Relaxed structures from a DFT study of interstitial O at the asymmetric 33.6° grain boundary (-2 -13 5)/(-3 -3 2) (Σ33) in bcc Mo

They can include metastable forms and reference structures, such as a clean host or a free molecule. Learned potentials proposed many of the starting structures, and made any amorphous part.

The boundary with its guest (Mo280O2), relaxed in r2SCAN:
282
Lattice="10.4499 0 -0.0001 0 13.3676 0.0001 4.3225 5.8273 31.9497" pbc="T T T"
Mo 2.846 9.281 0.105
Mo 8.068 9.279 0.099
Mo 3.33 1.117 0.349
Mo 8.555 1.114 0.34
Mo 3.8 6.313 0.566
Mo 9.025 6.312 0.565
Mo 4.268 11.508 0.777
Mo 9.495 11.507 0.773
Mo 4.756 3.346 1.024
Mo 9.983 3.347 1.017
Mo 5.221 8.535 1.223
Mo 10.447 8.538 1.221
Mo 5.699 0.371 1.449
Mo 0.48 0.373 1.454
Mo 0.956 5.572 1.689
Mo 6.178 5.57 1.688
Mo 1.418 10.768 1.904
Mo 6.641 10.764 1.896
Mo 1.905 2.61 2.142
Mo 7.129 2.609 2.139
Mo 2.372 7.795 2.349
Mo 7.596 7.792 2.348
Mo 2.853 13.001 2.576
Mo 8.074 12.994 2.555
Mo 3.34 4.829 2.818
Mo 8.559 4.828 2.807
Mo 3.786 10.026 3.013
Mo 9.013 10.019 3.009
Mo 4.279 1.866 3.268
Mo 9.507 1.866 3.253
Mo 4.746 7.047 3.481
Mo 9.969 7.048 3.477
Mo 5.21 12.245 3.681
Mo 10.444 12.246 3.684
Mo 5.718 4.087 3.961
Mo 10.946 4.095 3.952
Mo 0.939 9.277 4.13
Mo 6.157 9.269 4.127
Mo 1.437 1.124 4.348
Mo 6.638 1.105 4.321
Mo 1.895 6.294 4.592
Mo 7.115 6.283 4.592
Mo 2.355 11.513 4.832
Mo 7.569 11.493 4.796
Mo 8.1 3.377 5.041
Mo 2.878 3.374 5.069
Mo 3.312 8.55 5.247
Mo 8.534 8.547 5.245
Mo 9.05 13.708 5.423
Mo 3.807 13.747 5.486
Mo 4.295 5.541 5.731
Mo 9.507 5.537 5.711
Mo 9.908 10.738 5.908
Mo 4.681 10.751 5.917
Mo 5.243 2.621 6.191
Mo 10.471 2.638 6.179
Mo 5.679 7.825 6.369
Mo 10.902 7.839 6.353
Mo 6.151 12.978 6.537
Mo 0.933 13.026 6.567
Mo 1.468 4.81 6.932
Mo 7.692 1.8 7.039
Mo 6.7 4.743 7.02
Mo 1.853 9.985 7.041
Mo 7.067 9.964 7.037
Mo 2.43 1.949 7.221
Mo 2.834 7.109 7.373
Mo 8.051 7.076 7.364
Mo 8.461 12.308 7.648
Mo 3.215 12.397 7.761
Mo 3.802 4.081 8.196
Mo 9.369 9.143 8.323
Mo 4.161 9.164 8.302
Mo 10.232 14.568 8.293
Mo 10.514 6.374 8.441
Mo 5.04 14.464 8.383
Mo 5.274 6.351 8.461
Mo 9.141 4.169 8.566
Mo 10.704 11.457 8.612
Mo 5.48 11.493 8.655
Mo 7.488 2.218 9.378
Mo 2.545 1.788 9.707
Mo 2.574 6.204 9.684
Mo 7.809 6.28 9.709
Mo 7.918 10.816 9.747
Mo 2.687 10.781 9.759
Mo 11.727 8.542 10.022
Mo 6.499 8.585 10.004
Mo 11.578 3.961 10.058
Mo 6.265 4.169 10.226
Mo 11.742 13.004 10.376
Mo 6.563 13.075 10.384
O 8.31 14.255 10.583
Mo 10.188 15.21 10.928
Mo 4.943 15.256 10.949
Mo 4.95 6.312 10.995
Mo 10.204 6.264 10.972
Mo 5.054 10.681 11.03
Mo 10.282 10.657 11.042
Mo 8.786 4.063 11.544
Mo 3.583 8.467 11.545
Mo 3.663 12.971 11.544
Mo 3.516 4.028 11.557
Mo 8.826 8.475 11.552
Mo 8.946 12.779 11.784
Mo 2.113 6.257 12.261
Mo 7.35 6.292 12.286
Mo 2.192 10.703 12.339
Mo 7.403 10.683 12.341
Mo 2.139 15.198 12.297
Mo 7.364 15.23 12.273
Mo 11.164 4.025 12.904
Mo 5.946 4.051 12.937
Mo 5.966 8.484 12.92
Mo 11.197 8.464 12.929
Mo 11.236 12.944 12.994
Mo 5.969 12.954 12.969
Mo 9.737 6.243 13.607
Mo 4.508 6.26 13.613
Mo 4.545 10.713 13.638
Mo 4.533 15.192 13.615
Mo 9.756 15.189 13.635
Mo 9.791 10.654 13.692
Mo 3.102 4.033 14.278
Mo 8.327 4.034 14.267
Mo 3.11 8.474 14.273
Mo 8.345 8.471 14.287
Mo 8.354 12.943 14.306
Mo 3.14 12.963 14.286
Mo 12.12 6.243 14.949
Mo 6.896 6.25 14.952
Mo 6.917 10.71 14.977
Mo 12.15 10.706 14.979
Mo 6.907 15.184 14.965
Mo 12.142 15.179 14.97
Mo 5.484 4.031 15.632
Mo 10.707 4.022 15.627
Mo 5.483 8.484 15.619
Mo 10.717 8.461 15.643
Mo 5.499 12.951 15.646
Mo 10.739 12.936 15.656
Mo 9.273 6.245 16.304
Mo 4.034 6.259 16.294
Mo 4.055 10.734 16.306
Mo 9.289 10.711 16.331
Mo 4.065 15.173 16.323
Mo 9.288 15.165 16.318
Mo 2.63 4.016 16.979
Mo 7.866 4.011 16.985
Mo 2.622 8.489 16.971
Mo 7.855 8.486 16.972
Mo 7.876 12.945 16.997
Mo 2.652 12.952 17.001
Mo 6.418 6.252 17.644
Mo 11.632 6.233 17.664
Mo 6.427 10.724 17.663
Mo 11.662 10.721 17.677
Mo 6.445 15.161 17.682
Mo 11.671 15.162 17.672
Mo 5.016 4.006 18.314
Mo 10.239 4.003 18.335
Mo 4.981 8.542 18.257
Mo 10.228 8.482 18.311
Mo 10.264 12.935 18.336
Mo 5.036 12.952 18.343
Mo 8.803 6.241 18.981
Mo 3.536 6.251 18.955
Mo 3.575 10.732 19.021
Mo 8.806 10.711 19.029
Mo 8.826 15.144 19.012
Mo 3.608 15.17 19.046
Mo 7.369 8.512 19.608
Mo 12.58 8.493 19.611
Mo 7.408 3.965 19.677
Mo 12.633 3.997 19.653
Mo 7.423 12.903 19.663
Mo 12.659 12.939 19.689
Mo 5.826 6.416 20.166
Mo 11.109 6.224 20.406
Mo 5.946 10.72 20.398
Mo 11.189 10.728 20.405
Mo 5.986 15.132 20.406
Mo 11.256 15.167 20.393
Mo 4.49 8.538 20.908
Mo 9.718 8.514 20.92
Mo 9.829 3.939 21.001
Mo 4.584 3.985 21.022
Mo 4.568 12.931 20.978
Mo 9.822 12.883 20.955
O 6.462 4.94 21.366
Mo 8.209 6.12 21.565
Mo 3.03 6.191 21.573
Mo 8.507 15.026 21.724
Mo 8.273 10.61 21.945
Mo 3.045 10.653 21.928
Mo 3.195 15.235 21.891
Mo 6.854 8.379 22.202
Mo 12.085 8.414 22.19
Mo 6.963 12.916 22.24
Mo 12.228 17.407 22.242
Mo 12.198 12.991 22.266
Mo 7.284 16.977 22.572
Mo 4.068 7.739 23.337
Mo 9.292 7.702 23.295
Mo 5.631 15.026 23.384
Mo 4.258 12.821 23.509
Mo 9.498 12.844 23.489
Mo 9.732 4.731 23.567
Mo 10.611 10.031 23.647
Mo 5.403 10.053 23.626
Mo 4.54 4.627 23.656
Mo 10.97 15.114 23.754
Mo 11.557 6.799 24.189
Mo 6.312 6.887 24.302
Mo 6.721 12.119 24.586
Mo 11.938 12.086 24.577
Mo 12.343 17.246 24.729
Mo 7.705 9.231 24.912
Mo 12.92 9.21 24.908
Mo 8.072 14.452 24.93
Mo 7.081 17.395 24.91
Mo 13.304 14.385 25.017
Mo 8.621 6.217 25.413
Mo 13.839 6.17 25.382
Mo 3.871 11.356 25.597
Mo 9.093 11.371 25.581
Mo 4.302 16.557 25.771
Mo 9.529 16.574 25.759
Mo 10.091 8.444 26.033
Mo 4.864 8.457 26.041
Mo 5.265 13.658 26.239
Mo 10.477 13.655 26.219
Mo 10.966 5.448 26.463
Mo 5.722 5.488 26.527
Mo 6.238 10.648 26.705
Mo 11.46 10.645 26.703
Mo 6.672 15.818 26.908
Mo 11.895 15.822 26.88
Mo 12.418 7.682 27.117
Mo 7.203 7.702 27.153
Mo 7.657 12.912 27.357
Mo 12.877 12.902 27.358
Mo 8.135 18.091 27.628
Mo 13.336 18.071 27.602
Mo 8.615 9.926 27.822
Mo 13.833 9.918 27.819
Mo 3.826 15.1 27.997
Mo 9.054 15.108 27.989
Mo 4.328 6.949 28.266
Mo 9.562 6.95 28.269
Mo 4.803 12.147 28.472
Mo 10.026 12.148 28.469
Mo 5.265 17.33 28.697
Mo 10.494 17.329 28.681
Mo 5.759 9.176 28.94
Mo 10.986 9.169 28.936
Mo 6.213 14.367 29.142
Mo 11.432 14.366 29.132
Mo 6.698 6.201 29.395
Mo 11.92 6.194 29.373
Mo 7.177 11.403 29.601
Mo 12.4 11.4 29.601
Mo 7.643 16.586 29.811
Mo 12.867 16.585 29.807
Mo 13.354 8.427 30.046
Mo 8.132 8.431 30.054
Mo 8.594 13.625 30.261
Mo 13.817 13.623 30.261
Mo 9.073 18.825 30.501
Mo 14.292 18.822 30.496
Mo 4.326 10.657 30.728
Mo 9.551 10.66 30.727
Mo 4.789 15.848 30.933
Mo 10.016 15.849 30.926
Mo 5.277 7.688 31.177
Mo 10.504 7.687 31.173
Mo 5.747 12.883 31.384
Mo 10.972 12.882 31.384
Mo 6.217 18.081 31.61
Mo 11.442 18.078 31.6
Mo 11.926 9.915 31.845
Mo 6.704 9.916 31.851
